Relaxed surfaces of Ca5Ir19P12 (P-62m)

Miller indices refer to the conventional cell with roughly a = 12.6 Å, c = 4.0 Å. A slab's termination, or an adsorbate's site, needn't be the most stable one. Unless it was free, the lattice is the bulk crystal's, which may come from another functional.

A (21-31) slab (20 Ca, 76 Ir and 48 P atoms), relaxed in r2SCAN with the first 60 atoms held:
144
Lattice="13.1976 0 0 -3.6155 14.4344 0 0 0 26.7518" pbc="T T F"
Ir 5.158 0.588 11.173
Ir 2.487 1.827 11.214
P 6.93 2.828 11.244
Ir 3.58 7.443 11.392
Ca 1.889 4.928 11.526
Ir 4.874 13.018 11.523
P 0.238 2.459 11.604
Ir 4.704 3.486 11.602
Ca 3.082 10.411 11.779
P 1.414 7.891 11.908
P 9.81 0.546 12.023
Ir 6.936 5.123 12.005
Ir 8.13 10.857 12.039
P 2.624 13.316 12.204
Ca 9.582 3.459 12.345
P 11.409 5.762 12.338
Ca 6.365 8.231 12.3
P 4.663 5.734 12.423
Ir 7.598 1.07 12.491
Ir 9.303 6.549 12.534
P 9.317 12.908 12.519
Ir -1.963 8.589 12.712
P -0.595 11.097 12.718
P 5.856 11.185 12.703
Ir 12.354 1.199 13.149
P 3.808 2.046 13.226
P 9.071 9.036 13.227
Ir 7.091 13.169 13.221
Ca -1.229 13.909 13.298
Ir -0.756 3.997 13.438
Ir 0.123 6.669 13.507
Ir -2.701 11.18 13.525
Ir 0.734 9.395 13.641
Ir 1.596 2.436 13.812
Ir 1.316 12.127 13.781
Ir 5.246 0.481 13.985
Ir 6.351 3.069 14.032
Ir 3.68 4.308 14.072
P 8.124 5.309 14.102
Ir 4.773 9.924 14.25
Ir 9.683 1.065 14.381
Ca 3.082 7.409 14.384
P 1.431 4.94 14.462
Ir 5.898 5.967 14.46
Ca 4.276 12.892 14.637
P 2.608 10.372 14.766
P 11.004 3.027 14.881
Ir 8.13 7.604 14.863
Ir 9.323 13.338 14.898
P 7.433 1.362 15.062
Ca 10.775 5.94 15.203
P -0.595 8.243 15.196
Ca 7.558 10.712 15.158
Ir 8.791 3.551 15.35
P 5.856 8.215 15.282
P 0.928 0.954 15.377
Ir 10.497 9.03 15.392
Ir -0.77 11.07 15.57
P 0.598 13.578 15.577
P 7.049 13.666 15.562
P -2.059 11.642 7.538
Ca 9.446 8.579 7.629
Ir 11.078 1.622 7.96
Ir 6.47 13.49 7.966
Ir 11.514 4.483 8.076
Ir -1.136 7.212 8.193
Ir -0.778 9.965 8.317
Ir 8.984 11.829 8.255
Ca 0.667 2.389 8.359
Ir -2.342 13.821 8.428
Ir 0.115 12.621 8.524
P 5.607 0.352 8.573
Ir 2.242 4.808 8.588
P 8.608 14.171 8.587
Ir 3.479 0.975 8.83
Ca 1.842 7.862 8.755
Ir 3.522 10.464 8.931
P 0.148 5.454 8.972
P 4.859 12.361 8.988
P 1.295 10.783 9.171
Ca 8.41 0.912 9.283
Ir 5.795 2.562 9.266
Ca 5.167 5.686 9.296
P 10.21 3.209 9.353
P 3.54 3.218 9.482
Ir 6.898 8.261 9.465
P 8.102 10.272 9.573
P 4.665 8.689 9.744
Ir 2.749 12.986 9.679
Ir 8.165 4.058 9.761
P -1.773 8.592 9.826
Ir 10.13 6.029 9.953
P 7.92 6.391 10.213
Ir 5.945 10.76 10.324
P -1.023 13.997 10.338
Ca -2.431 11.41 10.444
Ir 7.566 13.165 10.396
Ir 11.261 1.552 10.636
Ir -0.994 4.173 10.697
Ir 9.35 8.681 10.682
Ir -0.483 6.921 10.858
Ir 0.132 9.655 10.929
Ir 0.399 0.001 10.994
Ir 0.429 12.438 11.196
Ir 11.9 1.212 15.996
Ir 0.347 3.66 15.97
Ca 3.545 2.062 16.181
Ir 0.373 6.479 16.229
P -2.895 11.602 16.151
Ir -1.548 13.684 16.243
P 5.091 4.666 16.33
Ir 1.322 9.166 16.403
Ir 1.952 11.922 16.506
Ir 6.308 0.196 16.624
Ir 2.824 4.943 16.577
Ir 7.43 5.676 16.726
Ir 4.78 6.944 16.888
Ir 6.508 2.949 16.964
P 9.321 7.856 17.05
Ir 10.778 3.408 17.236
Ir 7.087 8.498 17.225
Ir 6.029 12.431 17.183
Ca 4.289 9.94 17.374
P 2.627 7.522 17.464
P 3.861 12.901 17.498
Ir 9.299 10.193 17.6
Ca 9.079 0.99 17.675
Ir 0.834 1.234 17.712
P 8.606 4.028 17.71
P 0.4 10.869 17.843
Ir 10.058 5.957 17.977
Ir 0.474 13.886 17.98
P -0.862 5.727 18.131
P 7.147 10.639 18.111
Ir -1.613 11.83 18.151
Ca -1.241 8.552 18.267
Ca 8.733 13.23 18.335
P 5.261 1.589 18.414
P 11.88 1.742 18.435
Ir -0.016 3.686 18.593
P 2.27 3.879 18.626
Ir 1.4 6.024 18.633
P -1.611 14.076 18.887
Ir 3.111 1.816 19.012

A (21-30) slab (15 Ca, 57 Ir and 36 P atoms), relaxed in r2SCAN with the first 38 atoms held:
108
Lattice="3.9685 0 0 0 33.3017 0 0 0 27.1572" pbc="T T F"
Ca 0 30.923 11.407
P 1.984 3.289 11.63
Ir 0 14.673 11.709
Ca 1.984 21.619 12.029
P 1.984 16.003 12.084
Ir 0 27.857 12.105
Ir 1.984 5.51 12.305
P 1.984 32.879 12.344
Ir 1.984 18.241 12.366
Ir 0 7.5 12.465
Ir 0 10.444 12.523
P 1.984 29.133 12.632
Ir 0 23.787 12.78
Ir 0 3.629 12.969
P 0 12.745 13.086
Ir 1.984 1.697 13.356
P 1.984 9.348 13.365
P 0 25.933 13.524
Ir 1.984 14.307 13.67
Ir 0 19.757 13.663
Ir 0 33.06 13.714
Ir 1.984 31.067 13.796
P 0 5.785 13.95
Ir 1.984 27.197 13.962
Ir 1.984 11.511 14.208
Ca 0 16.651 14.154
P 0 22.07 14.267
Ir 1.984 7.374 14.458
P 1.984 18.767 14.627
P 0 1.95 14.671
Ir 0 29.279 14.683
Ca 1.984 24.221 15.034
Ir 1.984 21.059 15.143
Ir 0 13.174 15.313
Ca 1.984 4.113 15.398
P 0 31.422 15.425
Ca 0 9.515 15.527
P 1.984 15.182 15.75
P 1.984 24.822 7.63
Ir 0 2.833 7.821
P 1.984 4.008 7.889
Ca 1.984 9.801 7.969
Ir 0 16.291 8.196
P 1.984 17.353 8.184
P 1.984 20.882 8.294
Ir 1.984 6.266 8.365
Ir 1.984 26.923 8.585
Ir 0 29.112 8.61
Ir 0 31.825 8.667
Ir 0 11.891 8.797
Ir 0 24.983 8.835
P 1.984 30.601 8.798
P 0 0.828 9.028
P 0 14.216 9.205
Ir 1.984 23.05 9.223
Ir 1.984 2.374 9.603
Ir 0 7.825 9.575
Ir 0 21.094 9.578
Ir 1.984 19.082 9.742
P 0 27.197 9.788
Ir 1.984 15.366 9.897
Ca 0 4.732 10.001
P 0 10.13 10.108
Ir 1.984 32.988 10.122
Ir 1.984 28.884 10.437
P 1.984 6.895 10.501
P 0 23.29 10.483
Ir 0 17.307 10.659
Ca 1.984 12.383 10.809
Ir 1.984 9.167 11.052
Ir 0 1.318 11.271
P 0 19.48 11.261
Ca 1.984 25.506 11.307
Ir 0 26.616 15.822
Ir 0 6.293 16.07
Ca 1.984 0.207 16.183
P 1.984 27.769 16.332
Ir 1.984 17.387 16.362
P 1.984 11.616 16.49
Ir 0 19.438 16.499
Ir 1.984 29.994 16.463
Ir 0 22.359 16.603
P 1.984 7.796 16.883
Ir 0 2.345 16.975
P 0 24.635 17.182
Ir 0 15.715 17.26
Ir 1.984 13.739 17.496
P 1.984 21.16 17.507
P 0 4.57 17.72
Ir 1.984 25.868 17.687
Ir 0 31.459 17.746
Ir 0 11.822 17.832
Ir 1.984 5.777 17.923
Ir 1.984 9.883 18.021
Ir 0 7.961 18.145
P 0 17.922 18.315
Ir 1.984 19.097 18.43
Ir 1.984 23.213 18.387
P 0 0.571 18.487
Ca 0 28.333 18.523
P 1.984 30.602 18.725
P 0 13.97 18.842
Ir 1.984 32.942 18.992
Ca 1.984 2.799 19.05
P 0 9.978 19.289
Ir 0 24.735 19.338
Ca 1.984 16.079 19.52
Ca 0 21.325 19.68

A (30-31) slab (20 Ca, 76 Ir and 48 P atoms), relaxed in r2SCAN with the first 52 atoms held:
144
Lattice="12.5868 0 0 6.2934 16.1419 0 0 0 26.1564" pbc="T T F"
Ir 2.906 2.455 11.349
Ir 14.391 5.207 11.282
Ir 16.106 13.162 11.408
Ir 8.666 15.834 11.428
P 4.138 5.029 11.476
Ir 8.962 13.039 11.543
P 13.722 13.036 11.546
Ir 8.978 10.244 11.657
Ca 14.882 10.244 11.657
Ir 8.962 7.45 11.771
P 13.722 7.453 11.767
P 16.725 15.459 11.838
Ir 8.666 4.654 11.885
Ir 3.519 7.327 11.905
Ir 9.199 1.892 11.964
Ir 14.391 15.282 12.031
Ir 6.399 1.278 12.635
Ir 5.376 9.283 12.707
P 4.04 1.128 12.798
Ir 11.132 3.693 12.935
P 13.452 3.753 12.87
P 7.583 14.448 12.943
Ca 11.439 14.513 12.871
Ca 12.587 0.947 12.997
Ca 6.293 6.327 12.997
Ir 6.775 11.708 12.997
P 10.316 11.708 12.997
Ir 12.587 11.708 12.997
P 17.093 11.708 12.997
P 7.158 3.521 13.124
Ir 4.839 3.581 13.058
Ca 11.439 8.902 13.123
P 7.583 8.968 13.051
P 10.334 6.145 13.195
Ir 17.962 14.133 13.287
Ir 12.692 5.996 13.359
Ir 2.906 5.382 14.029
Ir 14.391 8.134 13.962
Ir 2.373 2.619 14.108
Ir 16.106 16.089 14.088
P 4.138 7.956 14.156
Ir 8.962 15.966 14.223
P 13.722 15.963 14.226
Ir 8.978 13.171 14.337
Ca 14.882 13.171 14.337
P 13.722 10.38 14.447
P 10.432 2.244 14.518
Ir 8.962 10.377 14.45
Ir 9.199 4.819 14.644
Ir 8.666 7.581 14.565
Ir 16.106 10.254 14.585
Ir 8.098 2.067 14.711
P 7.216 14.223 7.512
Ca 6.278 11.108 7.633
Ir 17.527 14.033 7.769
P 10.375 0.136 8.076
Ir 0.123 0.151 8.133
Ir 1.73 2.274 8.667
Ir 8.619 12.999 8.782
Ir 9.043 15.762 8.779
Ca 14.93 7.272 8.862
P 13.85 10.129 8.928
Ir 8.89 10.181 8.939
P 3.924 2.063 8.978
P 13.816 4.509 9.03
Ir 16.104 10.155 9.007
Ir 8.889 7.387 9.07
P 16.707 12.451 9.106
Ir 8.872 1.64 9.17
Ir 9.032 4.47 9.189
Ir 3.553 4.338 9.368
Ir 14.4 12.329 9.445
Ir 15.44 15.008 9.502
Ca 11.415 11.552 9.933
P 10.316 14.301 9.954
Ir 12.62 14.381 10.009
Ca 6.413 3.29 10.096
Ir 5.415 6.358 10.12
P 7.227 0.395 10.166
P 0.896 0.866 10.182
P 7.632 5.956 10.239
Ca 11.385 5.971 10.228
P 4.622 8.604 10.206
Ir 12.585 8.726 10.218
P 10.287 8.774 10.189
P 7.629 11.525 10.206
Ir 11.177 0.798 10.319
Ca 6.293 14.153 10.306
Ir 4.896 0.592 10.403
P 10.314 3.097 10.397
Ir 6.854 8.749 10.457
Ir 5.441 11.232 10.602
Ir 12.617 3.169 10.651
Ir 6.422 4.166 15.307
Ir 5.45 12.216 15.413
P 4.115 4.13 15.491
Ca 5.212 1.293 15.571
Ir 11.169 6.709 15.578
Ir 6.835 14.73 15.605
P 1.311 1.326 15.654
Ca 12.525 4.007 15.681
Ir 4.828 6.44 15.709
Ca 6.291 9.262 15.667
P 10.301 14.641 15.717
P 17.151 14.716 15.733
Ir 11.656 0.937 15.836
P 7.19 6.405 15.833
P 13.477 6.859 15.818
P 7.644 11.883 15.831
Ir 12.608 14.629 15.766
Ir 12.636 9.047 15.988
P 10.333 9.143 16.036
Ca 11.432 11.848 15.98
Ir 15.415 8.369 16.483
Ir 14.43 11.088 16.554
Ir 9.783 2.742 16.75
Ir 2.959 2.819 16.906
Ir 2.432 5.547 16.943
P 16.723 10.978 16.898
Ir 2.675 0.032 17.044
P 7.495 2.78 16.963
P 13.855 13.26 17.138
Ir 8.835 13.39 17.09
Ir 8.245 4.997 17.247
Ir 9.093 7.65 17.248
Ir 8.649 10.4 17.218
Ir 16.139 13.265 17.151
Ca 14.856 16.116 17.249
P 10.421 5.691 17.522
Ir 13.196 1.836 17.855
P 4.087 7.137 17.916
Ir 6.444 7.123 17.882
Ir 17.933 15.391 17.896
Ir 4.945 9.361 18.198
P 7.488 14.828 18.246
P 4.082 1.437 18.286
P 10.982 1.512 18.296
P 13.747 4.134 18.266
Ir 6.251 1.578 18.392
Ir 11.513 3.939 18.389
Ca 5.249 4.361 18.358
P 7.222 9.211 18.492
Ca 6.282 12.171 18.533
Ca 11.329 14.787 18.479

A (21-30) slab (15 Ca, 57 Ir and 36 P atoms), relaxed in r2SCAN with the first 45 atoms held:
108
Lattice="3.9685 0 0 0 33.3017 0 0 0 28.3824" pbc="T T F"
Ir 0 14.673 11.709
Ca 1.984 21.619 12.029
P 1.984 16.003 12.084
Ir 0 27.857 12.105
Ir 1.984 5.51 12.305
P 1.984 32.879 12.344
Ir 1.984 18.241 12.366
Ir 0 7.5 12.465
Ir 0 10.444 12.523
P 1.984 29.133 12.632
Ir 0 23.787 12.78
Ir 0 3.629 12.969
P 0 12.745 13.086
Ir 1.984 1.697 13.356
P 1.984 9.348 13.365
P 0 25.933 13.524
Ir 1.984 14.307 13.67
Ir 0 19.757 13.663
Ir 0 33.06 13.714
Ir 1.984 31.067 13.796
P 0 5.785 13.95
Ir 1.984 27.197 13.962
Ir 1.984 11.511 14.208
Ca 0 16.651 14.154
P 0 22.07 14.267
Ir 1.984 7.374 14.458
P 1.984 18.767 14.627
P 0 1.95 14.671
Ir 0 29.279 14.683
Ca 1.984 24.221 15.034
Ir 1.984 21.059 15.143
Ir 0 13.174 15.313
Ca 1.984 4.113 15.398
P 0 31.422 15.425
Ca 0 9.515 15.527
P 1.984 15.182 15.75
Ir 0 26.567 15.829
Ca 1.984 0.21 16.149
Ir 0 6.449 16.225
P 1.984 27.896 16.204
Ir 1.984 17.404 16.425
P 1.984 11.471 16.464
Ir 1.984 30.135 16.486
Ir 0 19.393 16.585
Ir 0 22.337 16.643
P 1.984 24.878 7.62
Ir 0 2.902 7.821
P 1.984 4.053 7.89
Ca 1.984 9.904 7.971
Ir 1.984 6.303 8.377
P 1.984 20.917 8.35
Ir 1.984 26.983 8.565
Ir 0 29.179 8.613
Ir 0 31.902 8.614
Ir 0 11.958 8.823
Ir 0 25.045 8.825
P 1.984 30.645 8.766
P 0 0.893 9.007
Ir 1.984 23.113 9.209
P 0 14.323 9.283
Ir 1.984 2.389 9.599
Ir 0 7.865 9.578
Ir 0 21.171 9.559
P 0 27.246 9.775
Ir 1.984 15.351 9.924
Ir 1.984 19.252 9.914
Ca 0 4.769 10.015
P 0 10.179 10.112
Ir 1.984 32.993 10.122
Ir 1.984 28.914 10.437
P 1.984 6.927 10.517
P 0 23.347 10.475
Ir 0 17.249 10.657
Ca 1.984 12.419 10.827
Ir 1.984 9.2 11.042
P 0 19.426 11.206
Ir 0 1.322 11.263
Ca 1.984 25.529 11.291
Ca 0 30.963 11.302
P 1.984 3.298 11.64
Ir 0 2.386 16.96
P 1.984 7.747 16.952
Ir 0 15.571 17.159
P 0 24.64 17.204
Ir 1.984 13.645 17.439
P 1.984 21.322 17.538
Ir 1.984 26.164 17.728
P 0 4.585 17.768
Ir 0 11.746 17.794
Ir 0 31.537 17.767
Ir 1.984 5.749 18.018
Ir 1.984 9.808 18.044
P 0 17.708 18.059
Ir 1.984 23.499 18.245
Ir 0 7.924 18.358
P 0 0.625 18.476
Ir 1.984 19.314 18.507
Ca 0 28.382 18.545
P 0 13.876 18.808
P 1.984 30.68 18.763
Ir 1.984 33.014 19.002
Ca 1.984 2.818 19.086
P 0 9.98 19.335
Ir 0 25.078 19.306
Ca 1.984 16.07 19.749
Ca 0 21.476 19.766
Ir 0 18.369 20.188
P 1.984 19.034 20.972

A (31-40) slab (20 Ca, 76 Ir and 48 P atoms), relaxed in r2SCAN with the first 78 atoms held:
144
Lattice="3.9685 0 0 0 45.3825 0 0 0 30.0547" pbc="T T F"
P 1.984 37.083 11.8
P 0 23.807 11.926
Ir 1.984 15.722 11.951
Ir 0 44.29 12.04
Ca 0 31.419 12.092
Ir 0 41.353 12.249
Ir 0 8.285 12.33
Ir 1.984 39.356 12.27
P 0 1.25 12.391
Ir 0 17.86 12.48
Ca 1.984 26.028 12.454
P 0 10.644 12.721
Ir 1.984 2.859 12.831
P 1.984 33.452 12.848
P 0 20.062 13.025
P 1.984 43.275 12.977
Ca 0 5.236 13.1
Ir 0 28.429 13.065
Ir 0 37.543 13.102
Ca 1.984 12.855 13.289
P 1.984 7.387 13.379
P 1.984 29.748 13.475
Ir 1.984 0.123 13.621
Ca 1.984 22.209 13.557
Ir 1.984 9.716 13.685
Ir 1.984 35.654 13.663
Ir 0 15.263 13.868
P 0 39.78 13.884
P 1.984 16.621 14.121
Ir 0 24.437 14.108
Ir 1.984 18.877 14.199
Ir 0 33.756 14.195
Ir 1.984 41.408 14.245
Ir 1.984 31.779 14.458
Ir 0 1.879 14.57
P 0 26.641 14.653
P 1.984 3.919 14.823
P 0 36.025 14.949
Ir 1.984 27.94 14.975
Ir 0 11.125 15.063
Ca 0 43.637 15.115
Ir 1.984 6.192 15.294
Ir 0 8.188 15.272
P 0 13.468 15.414
Ir 0 20.503 15.353
Ir 0 30.079 15.504
Ca 1.984 38.246 15.477
P 0 22.862 15.744
P 1.984 0.287 15.871
Ir 1.984 15.077 15.854
P 1.984 10.111 16
P 0 32.281 16.049
Ir 0 4.379 16.125
Ca 0 17.455 16.123
Ir 0 40.647 16.088
Ca 1.984 25.073 16.312
P 1.984 19.606 16.403
P 1.984 41.966 16.498
Ir 1.984 12.341 16.644
Ca 1.984 34.427 16.58
Ir 1.984 2.49 16.687
Ir 1.984 21.934 16.708
P 0 6.616 16.907
Ir 0 27.482 16.892
P 1.984 28.84 17.144
Ir 0 36.655 17.131
Ir 0 0.592 17.219
Ir 1.984 31.095 17.222
Ir 1.984 8.244 17.268
Ir 1.984 43.997 17.481
Ir 0 14.097 17.594
P 0 38.859 17.676
P 1.984 16.137 17.846
P 0 2.861 17.973
Ir 1.984 40.159 17.998
Ca 0 10.473 18.139
Ir 0 23.344 18.086
Ir 0 20.407 18.296
Ca 1.984 43.194 7.537
Ir 0 36.313 8.032
P 1.984 37.462 7.99
Ir 0 45.323 8.159
Ir 1.984 39.744 8.276
P 0 2.298 8.482
P 1.984 25.053 8.898
Ir 1.984 3.382 9.032
Ir 0 32.12 9.261
Ir 0 41.403 9.344
P 0 34.438 9.414
Ir 0 29.417 9.476
P 1.984 30.907 9.524
Ir 1.984 27.241 9.617
P 0 43.737 9.66
Ir 1.984 35.982 9.856
Ir 0 5.305 9.996
P 0 7.655 10.036
P 1.984 21.219 9.995
Ca 0 38.375 10.048
Ir 0 25.338 10.08
Ca 1.984 0.604 10.153
P 1.984 40.565 10.348
Ca 1.984 10.167 10.488
Ir 1.984 33.349 10.639
Ir 1.984 23.473 10.656
Ir 1.984 42.879 10.691
Ir 0 2.781 10.845
P 0 27.604 10.807
P 1.984 4.488 10.993
Ir 1.984 6.853 11.109
Ir 0 21.587 11.181
Ir 0 12.297 11.279
Ir 1.984 29.323 11.312
P 0 14.675 11.473
Ir 0 35.091 11.616
Ir 1.984 19.722 11.7
Ir 0 42.196 18.139
Ir 1.984 18.391 18.328
P 0 25.687 18.436
Ir 0 32.61 18.372
Ca 1.984 5.156 18.658
Ir 1.984 27.249 18.818
P 0 35.059 18.84
P 0 44.315 18.81
P 1.984 12.522 18.937
Ir 0 7.585 18.997
P 1.984 22.409 19.072
Ir 0 16.615 19.222
Ca 1.984 37.316 19.247
Ca 0 29.536 19.427
P 1.984 31.856 19.438
Ir 1.984 34.207 19.451
P 1.984 8.623 19.606
Ir 1.984 24.641 19.579
Ir 1.984 14.751 19.697
P 0 18.834 19.898
Ir 0 12.81 20.143
Ir 1.984 20.494 20.215
Ir 1.984 10.817 20.373
Ir 0 26.312 20.489
P 0 14.991 21.007
Ca 0 22.746 21.271
Ca 1.984 17.343 21.709
Ir 0 19.685 21.962
P 1.984 20.408 22.692
